Relaxed structures: F-43m SiGe(110) on C2/m MgV2O6(001)

3 cells of SiGe(110) on 4 of MgV2O6(001), with [1-1-2] along [010]; the film is strained by +2.4% and −3.5% in the plane and +0.4% along its normal. The learned potential PET-MAD placed the film on the substrate, for up to three pairs of terminations. DFT then relaxed up to 6 Å on each side of the interface, with the rest of the substrate held and the rest of the film rigid, and the same atoms of each slab alone.

The interface (Ge36H6Mg12O72Si36V24), relaxed in r2SCAN+rVV10:
186
Lattice="-6.9376 0 0 0 -9.2424 0 0 0 56" pbc="T T F"
O -5.202 -8.192 6.742
O -1.734 -8.192 6.742
O -6.937 -3.571 6.742
O -3.468 -3.571 6.742
V -6.934 -7.957 7.389
V -3.466 -7.957 7.389
V -5.2 -3.336 7.389
V -1.731 -3.336 7.389
O -6.933 -6.405 7.867
O -3.464 -6.405 7.867
O -5.199 -1.784 7.867
O -1.73 -1.784 7.867
O -6.934 -8.873 8.789
O -3.466 -8.873 8.789
O -5.2 -4.252 8.789
O -1.731 -4.252 8.789
Mg -3.472 -5.304 9.552
Mg -0.003 -5.304 9.552
Mg -5.207 -0.683 9.552
Mg -1.738 -0.683 9.552
O -5.202 -6.439 10.256
O -1.733 -6.439 10.256
O -6.936 -1.818 10.256
O -3.468 -1.818 10.256
O -5.202 -8.888 11.293
O -1.733 -8.888 11.293
O -6.936 -4.267 11.293
O -3.467 -4.267 11.293
V -5.202 -7.269 11.7
V -1.733 -7.269 11.7
V -6.936 -2.647 11.7
V -3.467 -2.647 11.7
O -3.469 -7.018 12.245
O 0 -7.018 12.245
O -5.203 -2.397 12.245
O -1.734 -2.397 12.245
O -5.203 -5.579 12.994
O -1.734 -5.579 12.994
O -3.469 -0.958 12.994
O 0 -0.958 12.994
V -3.469 -5.316 13.527
V 0 -5.316 13.527
V -5.203 -0.694 13.527
V -1.734 -0.694 13.527
O -5.203 -8.306 13.924
O -1.734 -8.306 13.924
O -3.469 -3.685 13.924
O 0 -3.685 13.924
O -3.469 -6.146 14.985
O 0 -6.146 14.985
O -5.203 -1.525 14.985
O -1.734 -1.525 14.985
Mg -5.203 -7.28 15.658
Mg -1.734 -7.28 15.658
Mg -3.469 -2.659 15.658
Mg 0 -2.659 15.658
O -3.469 -8.414 16.332
O 0 -8.414 16.332
O -5.203 -3.792 16.332
O -1.734 -3.792 16.332
O -5.203 -6.253 17.393
O -1.734 -6.253 17.393
O -3.469 -1.632 17.393
O 0 -1.632 17.393
V -5.203 -4.623 17.789
V -1.734 -4.623 17.789
V -3.469 -0.001 17.789
V 0 -0.001 17.789
O -5.203 -8.981 18.323
O -1.734 -8.981 18.323
O -3.469 -4.359 18.323
O 0 -4.359 18.323
O -3.469 -7.541 19.071
O 0 -7.541 19.071
O -5.203 -2.92 19.071
O -1.734 -2.92 19.071
V -5.2 -7.32 19.639
V -1.743 -7.277 19.587
V -6.932 -2.659 19.601
V -3.468 -2.636 19.618
O -5.168 -5.7 20.025
O -1.747 -5.648 19.951
O -6.932 -1.034 20.022
O -3.479 -1.035 20.069
O -6.906 -3.475 21.048
O -3.474 -3.499 21.046
O -5.195 -8.159 21.093
O -1.779 -8.078 21.053
Mg -0.155 -9.238 21.71
Mg -1.708 -4.658 21.674
Mg -5.143 -4.616 21.723
Mg -3.458 -9.186 21.91
O -6.896 -5.77 22.259
O -1.828 -1.081 22.498
O -3.34 -5.633 22.585
O -4.834 -1.053 22.928
O -1.663 -3.621 23.343
O -0.07 -8.247 23.392
O -5.23 -3.717 23.508
O -3.187 -8.067 23.728
V -6.808 -6.646 23.678
V -1.699 -2.082 23.846
V -3.517 -6.492 24.019
V -5.253 -2.191 24.087
O -5.247 -6.444 24.426
O -0.075 -1.846 24.395
O -1.167 -6.063 24.777
O -3.233 -2.188 24.991
Ge -1.242 -8.825 26.246
Ge -3.38 -5.393 26.425
Si -1.281 -6.437 26.458
Si -3.374 -3.004 26.488
Ge -5.562 -2.268 26.706
Si -5.988 -0.023 27.015
Ge -6.86 -5.527 28.262
Ge -4.371 -8.396 28.442
Si -4.534 -6.063 28.387
Si -6.879 -3.178 28.416
Ge -2.158 -2.349 28.417
Si -2.124 -0.012 28.434
Si -1.044 -6.151 30.308
Si -3.36 -3.076 30.348
Ge -5.666 -2.374 30.325
Si -5.672 -0.004 30.328
Ge -1.026 -8.496 30.381
Ge -3.351 -5.413 30.351
Si -2.208 -9.234 32.301
Ge -4.509 -8.508 32.301
Si -4.521 -6.153 32.301
Ge -6.822 -5.427 32.301
Si -6.833 -3.073 32.301
Ge -2.196 -2.347 32.301
Si -5.677 -9.234 34.263
Ge -1.04 -8.508 34.264
Si -1.052 -6.153 34.263
Ge -3.353 -5.427 34.264
Si -3.364 -3.073 34.263
Ge -5.665 -2.347 34.264
Si -2.208 -9.234 36.225
Ge -4.509 -8.508 36.226
Si -4.521 -6.153 36.225
Ge -6.822 -5.427 36.226
Si -6.833 -3.073 36.225
Ge -2.196 -2.347 36.226
Si -5.677 -9.234 38.187
Ge -1.04 -8.508 38.188
Si -1.052 -6.153 38.187
Ge -3.353 -5.427 38.188
Si -3.364 -3.073 38.187
Ge -5.665 -2.347 38.188
Si -2.208 -9.234 40.149
Ge -4.509 -8.508 40.15
Si -4.521 -6.153 40.149
Ge -6.822 -5.427 40.15
Si -6.833 -3.073 40.149
Ge -2.196 -2.347 40.15
Si -5.677 -9.234 42.111
Ge -1.04 -8.508 42.112
Si -1.052 -6.153 42.111
Ge -3.353 -5.427 42.112
Si -3.364 -3.073 42.111
Ge -5.665 -2.347 42.112
Si -2.208 -9.236 44.072
Ge -4.507 -8.51 44.07
Si -4.521 -6.155 44.072
Ge -6.82 -5.429 44.07
Si -6.833 -3.075 44.072
Ge -2.195 -2.348 44.07
Si -5.68 -9.238 46.029
Ge -1.037 -8.512 46.028
Si -1.055 -6.157 46.029
Ge -3.349 -5.431 46.028
Si -3.367 -3.076 46.029
Ge -5.662 -2.35 46.028
Si -2.225 -9.238 47.964
Ge -4.486 -8.506 47.953
Si -4.538 -6.157 47.964
Ge -6.798 -5.425 47.953
Si -6.85 -3.076 47.964
Ge -2.173 -2.344 47.953
H -5.183 -9.072 49.2
H -1.538 -8.685 49.17
H -0.557 -5.991 49.2
H -3.85 -5.605 49.17
H -2.87 -2.91 49.2
H -6.163 -2.524 49.17

The strained slab of F-43m SiGe(110) alone (Ge36H6Si36), relaxed in r2SCAN+rVV10:
78
Lattice="-6.9376 0 0 0 -9.2424 0 0 0 38.4" pbc="T T F"
Ge -1.143 -8.829 7.675
Ge -3.455 -5.748 7.675
Ge -5.768 -2.667 7.675
Si -1.321 -6.605 8.451
Si -3.634 -3.525 8.451
Si -5.947 -0.444 8.451
Si -2.218 -9.204 9.873
Ge -4.517 -8.506 9.932
Si -4.53 -6.123 9.873
Ge -6.83 -5.425 9.932
Si -6.843 -3.042 9.873
Ge -2.204 -2.345 9.932
Ge -1.079 -8.53 11.877
Si -1.08 -6.168 11.903
Ge -3.392 -5.449 11.877
Si -3.393 -3.087 11.903
Ge -5.704 -2.369 11.877
Si -5.705 -0.007 11.903
Ge -4.536 -8.515 13.858
Si -4.547 -6.161 13.858
Ge -6.848 -5.435 13.858
Si -6.86 -3.08 13.858
Ge -2.223 -2.354 13.858
Si -2.235 0.001 13.858
Ge -1.067 -8.515 15.82
Si -1.079 -6.161 15.82
Ge -3.38 -5.435 15.82
Si -3.391 -3.08 15.82
Ge -5.692 -2.354 15.82
Si -5.704 0.001 15.82
Ge -4.536 -8.515 17.782
Si -4.547 -6.161 17.782
Ge -6.848 -5.435 17.782
Si -6.86 -3.08 17.782
Ge -2.223 -2.354 17.782
Si -2.235 0.001 17.782
Ge -1.067 -8.515 19.745
Si -1.079 -6.161 19.744
Ge -3.38 -5.435 19.745
Si -3.391 -3.08 19.744
Ge -5.692 -2.354 19.745
Si -5.704 0.001 19.744
Ge -4.536 -8.515 21.707
Si -4.547 -6.161 21.706
Ge -6.848 -5.435 21.707
Si -6.86 -3.08 21.706
Ge -2.223 -2.354 21.707
Si -2.235 0.001 21.706
Ge -1.067 -8.515 23.669
Si -1.079 -6.161 23.668
Ge -3.38 -5.435 23.669
Si -3.391 -3.08 23.668
Ge -5.692 -2.354 23.669
Si -5.704 0.001 23.668
Ge -4.534 -8.517 25.627
Si -4.548 -6.163 25.629
Ge -6.846 -5.436 25.627
Si -6.86 -3.082 25.629
Ge -2.221 -2.356 25.627
Si -2.235 -0.001 25.629
Ge -1.064 -8.519 27.584
Si -1.082 -6.165 27.586
Ge -3.376 -5.439 27.584
Si -3.394 -3.084 27.586
Ge -5.689 -2.358 27.584
Si -5.707 -0.003 27.586
Ge -4.513 -8.513 29.509
Si -4.564 -6.164 29.521
Ge -6.825 -5.432 29.509
Si -6.877 -3.083 29.521
Ge -2.2 -2.352 29.509
Si -2.252 -0.003 29.521
H -1.564 -8.693 30.727
H -3.877 -5.612 30.727
H -6.189 -2.531 30.727
H -5.209 -9.079 30.757
H -0.584 -5.998 30.757
H -2.897 -2.917 30.757
